Relaxed structures: Pmn21 Cu2HgSiS4(010) on P63mc ZnS(10-10) [4H polytype]

2 cells of Cu2HgSiS4(010) on 2 of ZnS(10-10), with [100] along [1-210]; the film is strained by +0.2% and −0.6% in the plane and +0.3% along its normal. The learned potential PET-MAD placed the film on the substrate, for up to three pairs of terminations. DFT then relaxed up to 6 Å on each side of the interface, with the rest of the substrate held and the rest of the film rigid, and the same atoms of each slab alone.

The interface (32 Cu, 16 Hg, 112 S, 16 Si and 48 Zn atoms), relaxed in r2SCAN+rVV10:
224
Lattice="7.5918 0 0 0 12.425 0 0 0 57.6" pbc="T T F"
S 3.791 0.62 6.534
S 7.587 0.62 6.534
Zn -0.001 2.664 7.214
Zn 3.795 2.664 7.214
Zn 1.893 12.233 7.594
Zn 5.689 12.233 7.594
S 1.896 9.954 7.665
S 5.692 9.954 7.665
S 1.896 3.836 7.76
S 5.692 3.836 7.76
Zn 1.893 6.008 8.339
Zn 5.689 6.008 8.339
Zn 3.795 9.543 8.808
Zn 7.59 9.543 8.808
S 3.792 7.029 8.917
S 7.588 7.029 8.917
S 1.897 0.694 9.911
S 5.693 0.694 9.911
Zn 1.897 2.979 10.044
Zn 5.693 2.979 10.044
S 3.795 3.869 11.054
S 7.591 3.869 11.054
Zn 0 6.196 11.126
Zn 3.796 6.196 11.126
S 0 10.081 11.088
S 3.795 10.081 11.088
Zn 3.795 12.41 11.063
Zn 7.591 12.41 11.063
S 1.898 6.989 12.168
S 5.694 6.989 12.168
Zn 1.898 9.319 12.168
Zn 5.694 9.319 12.168
S 0 0.776 13.264
S 3.796 0.776 13.264
Zn 0 3.107 13.264
Zn 3.796 3.107 13.264
S 1.898 3.886 14.359
S 5.694 3.886 14.359
Zn 1.898 6.209 14.359
Zn 5.694 6.209 14.359
S 1.898 10.098 14.359
S 5.694 10.098 14.359
Zn 1.898 12.422 14.359
Zn 5.694 12.422 14.359
S 0 6.989 15.455
S 3.796 6.989 15.455
Zn 0 9.319 15.455
Zn 3.796 9.319 15.455
S 1.898 0.776 16.551
S 5.694 0.776 16.551
Zn 1.898 3.107 16.551
Zn 5.694 3.107 16.551
S 0 3.886 17.647
S 3.796 3.886 17.647
Zn 0 6.209 17.647
Zn 3.796 6.209 17.647
S 0 10.098 17.647
S 3.796 10.098 17.647
Zn 0 12.422 17.647
Zn 3.796 12.422 17.647
S 1.898 6.989 18.742
S 5.694 6.989 18.742
Zn 1.898 9.319 18.742
Zn 5.694 9.319 18.742
S 0 0.776 19.838
S 3.796 0.776 19.838
Zn 0 3.107 19.838
Zn 3.796 3.107 19.838
S 1.902 3.863 20.91
S 5.69 3.863 20.91
Zn 1.893 6.181 20.927
Zn 5.699 6.181 20.927
Zn 1.898 12.417 20.901
Zn 5.694 12.417 20.901
S 1.909 10.088 20.956
S 5.684 10.088 20.956
S 0 6.93 22.039
S 3.796 6.932 22.026
Zn 0.001 9.216 21.971
Zn 3.796 9.222 22.031
S 1.905 0.805 23.129
S 5.689 0.805 23.129
Zn 1.913 3.283 23.179
Zn 5.68 3.283 23.179
Zn 3.797 12.198 23.746
Zn 0.001 12.224 23.754
Zn 3.796 6.025 24.216
S 0.002 10.026 24.199
S 0.001 3.766 24.265
S 3.797 3.754 24.338
Zn 0 6.033 24.26
S 3.797 10.026 24.303
Zn 1.864 9.098 25.228
Zn 5.731 9.098 25.226
S 1.921 6.856 25.299
S 5.671 6.857 25.299
S 1.683 3.724 27.264
S 5.909 3.724 27.264
Cu 1.859 5.981 27.406
Cu 5.729 5.982 27.406
S 1.726 9.926 27.489
S 5.87 9.929 27.486
S 7.591 0.851 27.872
Cu 1.812 12.079 28.056
Cu 5.776 12.081 28.056
Si 0 3.001 28.304
S 7.59 6.956 28.313
Hg 3.796 3.054 28.381
Si 0.002 9.051 28.468
S 3.794 6.462 28.602
S 3.794 0.409 28.702
Hg 3.802 8.914 28.738
S 0.001 3.342 30.444
Hg 0 12.239 30.366
S 0 9.67 30.512
Hg 0.001 5.856 30.639
Si 3.796 5.961 30.703
Si 3.795 12.233 30.756
S 3.796 3.842 30.891
S 3.795 10.1 30.971
Cu 1.894 2.863 31.642
Cu 5.697 2.861 31.638
Cu 1.871 9.059 31.647
Cu 5.72 9.058 31.642
S 2.073 0.591 31.749
S 5.519 0.589 31.748
S 2.116 6.801 31.749
S 5.476 6.799 31.748
S 1.69 3.694 33.786
S 5.9 3.69 33.783
S 1.69 9.907 33.786
S 5.9 9.902 33.783
Cu 1.917 5.961 33.881
Cu 5.682 5.956 33.879
Cu 1.917 12.174 33.881
Cu 5.682 12.168 33.879
S 7.59 0.745 34.617
S 7.59 6.957 34.617
Si 7.588 2.872 34.811
Si 7.588 9.085 34.811
Hg 3.793 2.814 34.992
Hg 3.793 9.026 34.992
S 3.797 0.281 35.07
S 3.797 6.494 35.07
S 0.001 3.388 36.895
S 0.001 9.6 36.895
Hg 0.004 5.922 36.974
Hg 0.004 12.134 36.974
Si 3.798 5.979 37.154
Si 3.798 12.192 37.154
S 3.797 3.852 37.35
S 3.797 10.065 37.35
Cu 1.885 2.852 38.085
Cu 5.712 2.855 38.084
Cu 1.885 9.065 38.085
Cu 5.712 9.067 38.084
S 2.108 0.585 38.182
S 5.489 0.587 38.181
S 2.108 6.798 38.182
S 5.489 6.8 38.181
S 1.69 3.694 40.223
S 5.9 3.69 40.22
S 1.69 9.907 40.223
S 5.9 9.902 40.22
Cu 1.917 5.961 40.318
Cu 5.682 5.956 40.316
Cu 1.917 12.174 40.318
Cu 5.682 12.168 40.316
S 7.59 0.745 41.054
S 7.59 6.957 41.054
Si 7.588 2.872 41.248
Si 7.588 9.085 41.248
Hg 3.793 2.814 41.429
Hg 3.793 9.026 41.429
S 3.797 0.281 41.507
S 3.797 6.494 41.507
S 0.001 3.388 43.332
S 0.001 9.6 43.332
Hg 0.004 5.922 43.411
Hg 0.004 12.134 43.411
Si 3.798 5.979 43.591
Si 3.798 12.192 43.591
S 3.797 3.852 43.787
S 3.797 10.065 43.787
Cu 1.885 2.852 44.522
Cu 5.712 2.855 44.521
Cu 1.885 9.065 44.522
Cu 5.712 9.067 44.521
S 2.108 0.585 44.619
S 5.489 0.587 44.618
S 2.108 6.798 44.619
S 5.489 6.8 44.618
S 1.732 3.693 46.645
S 5.867 3.695 46.644
S 1.732 9.906 46.645
S 5.867 9.908 46.644
Cu 1.926 5.964 46.76
Cu 5.676 5.964 46.758
Cu 1.926 12.176 46.76
Cu 5.676 12.177 46.758
S 0.005 0.755 47.46
S 0.005 6.967 47.46
Si 0.003 2.883 47.614
Si 0.003 9.095 47.614
S 3.8 0.263 47.947
S 3.8 6.476 47.947
Hg 3.795 2.811 47.977
Hg 3.795 9.023 47.977
S 0.003 3.476 49.673
S 0.003 9.689 49.673
Hg 7.591 6.038 49.897
Hg 7.591 12.251 49.897
Si 3.797 6.041 50.071
Si 3.797 12.254 50.071
Cu 1.977 2.681 50.316
Cu 5.623 2.683 50.308
Cu 1.977 8.894 50.316
Cu 5.623 8.895 50.308
S 3.8 3.922 50.434
S 3.8 10.134 50.434
S 2.104 0.615 51.086
S 5.489 0.617 51.087
S 2.104 6.828 51.086
S 5.489 6.829 51.087

The strained slab of Pmn21 Cu2HgSiS4(010) alone (32 Cu, 16 Hg, 64 S and 16 Si atoms), relaxed in r2SCAN+rVV10:
128
Lattice="7.5918 0 0 0 12.425 0 0 0 38.4" pbc="T T F"
S 1.686 3.722 7.302
S 5.902 3.723 7.301
S 1.687 9.935 7.301
S 5.904 9.935 7.303
S 7.588 0.816 7.978
S 7.588 7.028 7.978
Cu 1.814 5.799 8.068
Cu 5.769 5.8 8.068
Cu 1.815 12.012 8.068
Cu 5.769 12.012 8.069
Si 7.59 2.948 8.339
Si 0 9.16 8.339
Hg 3.795 2.954 8.488
Hg 3.795 9.166 8.488
S 3.792 0.382 8.708
S 3.792 6.594 8.708
Hg 7.589 5.946 10.434
Hg 7.59 12.159 10.434
S 7.59 3.388 10.454
S 7.59 9.601 10.454
Si 3.793 5.998 10.771
Si 3.793 12.21 10.771
S 3.793 3.869 10.924
S 3.794 10.082 10.924
Cu 1.878 2.865 11.641
Cu 5.711 2.863 11.636
Cu 1.878 9.077 11.641
Cu 5.711 9.076 11.636
S 2.072 0.594 11.754
S 5.515 0.593 11.753
S 2.072 6.806 11.754
S 5.515 6.805 11.753
S 1.688 3.701 13.786
S 5.898 3.697 13.783
S 1.688 9.914 13.786
S 5.898 9.909 13.783
Cu 1.915 5.968 13.881
Cu 5.68 5.963 13.879
Cu 1.915 12.181 13.881
Cu 5.68 12.175 13.879
S 7.588 0.752 14.616
S 7.588 6.964 14.616
Si 7.586 2.879 14.81
Si 7.586 9.092 14.81
Hg 3.791 2.821 14.992
Hg 3.791 9.033 14.992
S 3.795 0.288 15.069
S 3.795 6.501 15.069
S 7.591 3.395 16.895
S 7.591 9.607 16.895
Hg 0.002 5.929 16.973
Hg 0.002 12.141 16.973
Si 3.795 5.986 17.154
Si 3.795 12.199 17.154
S 3.795 3.859 17.349
S 3.795 10.072 17.349
Cu 1.883 2.859 18.085
Cu 5.71 2.861 18.083
Cu 1.883 9.072 18.085
Cu 5.71 9.074 18.083
S 2.106 0.592 18.181
S 5.487 0.594 18.18
S 2.106 6.804 18.181
S 5.487 6.807 18.18
S 1.688 3.701 20.223
S 5.898 3.697 20.22
S 1.688 9.914 20.223
S 5.898 9.909 20.22
Cu 1.915 5.968 20.318
Cu 5.68 5.963 20.316
Cu 1.915 12.181 20.318
Cu 5.68 12.175 20.316
S 7.588 0.752 21.054
S 7.588 6.964 21.054
Si 7.586 2.879 21.247
Si 7.586 9.092 21.247
Hg 3.791 2.821 21.429
Hg 3.791 9.033 21.429
S 3.795 0.288 21.506
S 3.795 6.501 21.506
S 7.591 3.395 23.332
S 7.591 9.607 23.332
Hg 0.002 5.929 23.41
Hg 0.002 12.141 23.41
Si 3.795 5.986 23.591
Si 3.795 12.199 23.591
S 3.795 3.859 23.786
S 3.795 10.072 23.786
Cu 1.883 2.859 24.522
Cu 5.71 2.861 24.52
Cu 1.883 9.072 24.522
Cu 5.71 9.074 24.52
S 2.106 0.592 24.619
S 5.487 0.594 24.617
S 2.106 6.804 24.619
S 5.487 6.807 24.617
S 1.73 3.7 26.645
S 5.865 3.702 26.644
S 1.73 9.913 26.645
S 5.865 9.915 26.644
Cu 1.924 5.971 26.76
Cu 5.674 5.971 26.757
Cu 1.924 12.183 26.76
Cu 5.674 12.183 26.757
S 0.003 0.762 27.459
S 0.003 6.974 27.459
Si 0.001 2.89 27.614
Si 0.001 9.102 27.614
S 3.798 0.27 27.946
S 3.798 6.483 27.946
Hg 3.792 2.817 27.977
Hg 3.792 9.03 27.977
S 0.001 3.483 29.673
S 0.001 9.696 29.673
Hg 7.589 6.045 29.897
Hg 7.589 12.258 29.897
Si 3.795 6.048 30.071
Si 3.795 12.26 30.071
Cu 1.975 2.688 30.316
Cu 5.621 2.689 30.308
Cu 1.975 8.901 30.316
Cu 5.621 8.902 30.308
S 3.798 3.929 30.434
S 3.798 10.141 30.434
S 2.102 0.622 31.086
S 5.487 0.624 31.087
S 2.102 6.835 31.086
S 5.487 6.836 31.087
